Relaxed crystal structures

ZnCoO2 (P3m1), relaxed in r2SCAN+U:
{"group": "P3m1", "cell": {"a": 3.244, "c": 5.221}, "sites": [["Co", "1b", "1/3", "2/3", 0], ["O", "1b", "1/3", "2/3", 0.3833], ["Zn", "1c", "2/3", "1/3", 0.501], ["O", "1c", "2/3", "1/3", 0.8798]]}

Zn5Co2O8 (R3m), relaxed in r2SCAN+U:
{"group": "R3m", "cell": {"a": 3.224, "c": 55.934}, "sites": [["Co", "3a", 0, 0, 0], ["Co", "3a", 0, 0, 0.81], ["Zn", "3a", 0, 0, 0.718], ["Zn", "3a", 0, 0, 0.0984], ["Zn", "3a", 0, 0, 0.1883], ["Zn", "3a", 0, 0, 0.9018], ["Zn", "3a", 0, 0, 0.282], ["O", "3a", 0, 0, 0.6833], ["O", "3a", 0, 0, 0.0633], ["O", "3a", 0, 0, 0.7761], ["O", "3a", 0, 0, 0.1447], ["O", "3a", 0, 0, 0.8446], ["O", "3a", 0, 0, 0.2237], ["O", "3a", 0, 0, 0.9371], ["O", "3a", 0, 0, 0.317]]}

ZnCoO2 (R3m), relaxed in r2SCAN+U:
{"group": "R3m", "cell": {"a": 3.222, "c": 15.83}, "sites": [["Co", "3a", 0, 0, 0], ["O", "3a", 0, 0, 0.1256], ["Zn", "3a", 0, 0, 0.5002], ["O", "3a", 0, 0, 0.6245]]}

Zn2CoO4 (I-42d), relaxed in r2SCAN+U:
{"group": "I-42d", "cell": {"a": 7.053, "c": 6.859}, "sites": [["Zn", "8d", 0.1377, 0.25, 0.125], ["Co", "4b", 0, 0, 0.5], ["O", "16e", 0.29, 0.4786, 0.1473]]}

ZnCo3O4 (I-42m), relaxed in r2SCAN+U:
{"group": "I-42m", "cell": {"a": 4.565, "c": 9.116}, "sites": [["Zn", "2a", 0, 0, 0], ["Co", "2b", 0, 0, 0.5], ["Co", "4d", 0, 0.5, 0.25], ["O", "8i", 0.249, 0.249, 0.1244]]}

Zn3CoO4 (P3m1), relaxed in r2SCAN+U:
{"group": "P3m1", "cell": {"a": 3.239, "c": 10.435}, "sites": [["Co", "1b", "1/3", "2/3", 0], ["O", "1b", "1/3", "2/3", 0.1915], ["Zn", "1c", "2/3", "1/3", 0.251], ["O", "1c", "2/3", "1/3", 0.4408], ["Zn", "1b", "1/3", "2/3", 0.5003], ["O", "1b", "1/3", "2/3", 0.6901], ["Zn", "1c", "2/3", "1/3", 0.7498], ["O", "1c", "2/3", "1/3", 0.9391]]}

Zn3CoO4 (P3m1), relaxed in r2SCANh:
{"group": "P3m1", "cell": {"a": 3.23, "c": 10.4}, "sites": [["Co", "1b", "1/3", "2/3", 0], ["O", "1b", "1/3", "2/3", 0.1911], ["Zn", "1c", "2/3", "1/3", 0.2507], ["O", "1c", "2/3", "1/3", 0.4408], ["Zn", "1b", "1/3", "2/3", 0.5005], ["O", "1b", "1/3", "2/3", 0.6906], ["Zn", "1c", "2/3", "1/3", 0.7503], ["O", "1c", "2/3", "1/3", 0.9401]]}

Zn3CoO4 (Pmc21), relaxed in r2SCAN+U:
{"group": "Pmc2_1", "cell": {"a": 3.237, "b": 11.231, "c": 5.216}, "sites": [["Co", "2b", 0.5, 0.9166, 0], ["Zn", "2b", 0.5, 0.4169, -0.0002], ["Zn", "2a", 0, 0.1678, 0.0001], ["Zn", "2a", 0, 0.6662, -0.0004], ["O", "2b", 0.5, 0.9155, 0.3819], ["O", "2b", 0.5, 0.4168, 0.3792], ["O", "2a", 0, 0.1678, 0.379], ["O", "2a", 0, 0.666, 0.3791]]}

Zn3CoO4 (P3m1), relaxed in r2SCAN+U:
{"group": "P3m1", "cell": {"a": 3.239, "c": 20.865}, "sites": [["Co", "1b", "1/3", "2/3", 0], ["O", "1b", "1/3", "2/3", 0.0952], ["Co", "1c", "2/3", "1/3", 0.1255], ["O", "1c", "2/3", "1/3", 0.2213], ["Zn", "1b", "1/3", "2/3", 0.2511], ["O", "1b", "1/3", "2/3", 0.346], ["Zn", "1c", "2/3", "1/3", 0.3758], ["O", "1c", "2/3", "1/3", 0.4707], ["Zn", "1b", "1/3", "2/3", 0.5005], ["O", "1b", "1/3", "2/3", 0.5954], ["Zn", "1c", "2/3", "1/3", 0.6252], ["O", "1c", "2/3", "1/3", 0.7201], ["Zn", "1b", "1/3", "2/3", 0.7499], ["O", "1b", "1/3", "2/3", 0.8448], ["Zn", "1c", "2/3", "1/3", 0.8747], ["O", "1c", "2/3", "1/3", 0.9693]]}

ZnCoO2 (P3m1), relaxed in r2SCAN+U:
{"group": "P3m1", "cell": {"a": 3.242, "c": 10.444}, "sites": [["Co", "1b", "1/3", "2/3", 0], ["O", "1b", "1/3", "2/3", 0.1904], ["Co", "1c", "2/3", "1/3", 0.2505], ["O", "1c", "2/3", "1/3", 0.4419], ["Zn", "1b", "1/3", "2/3", 0.5009], ["O", "1b", "1/3", "2/3", 0.6907], ["Zn", "1c", "2/3", "1/3", 0.75], ["O", "1c", "2/3", "1/3", 0.9392]]}

ZnCoO2 (Pna21), relaxed in r2SCAN+U:
{"group": "Pna2_1", "cell": {"a": 5.614, "b": 6.492, "c": 5.223}, "sites": [["Co", "4a", 0.0835, 0.1247, 0], ["Zn", "4a", 0.0824, 0.6249, 0.0003], ["O", "4a", 0.0848, 0.1263, 0.3816], ["O", "4a", 0.0824, 0.6239, 0.3787]]}
